Relaxed structures from a DFT study of the gas-phase reaction WF6 + Si(NH2)4 → W(NHSi(NH2)3)F5 + HF; second reactant: a molecular model of an amino group, surface modeled: silicon nitride

They can include metastable forms and fragments. Learned potentials proposed many of the starting structures.

A free molecule (5 F, 7 H, 4 N, 1 Si and 1 W atoms, singlet), relaxed in ωB97X-D3(BJ):
18
pbc="F F F"
W 1.582 -1.076 -1.116
F 1.078 0.557 -1.827
F 0.598 -1.889 -2.464
F 1.942 -2.699 -0.31
F 2.797 -0.129 -0.058
F 3.066 -1.371 -2.229
N 0.165 -0.939 0.139
H -0.032 -1.728 0.747
Si -0.827 0.485 0.569
N 0.34 1.539 1.222
H 1.323 1.419 1.028
H 0.117 2.487 1.48
N -1.972 0.154 1.779
H -1.75 0.224 2.758
H -2.867 -0.266 1.594
N -1.733 0.853 -0.826
H -2.532 1.463 -0.755
H -1.294 0.915 -1.732
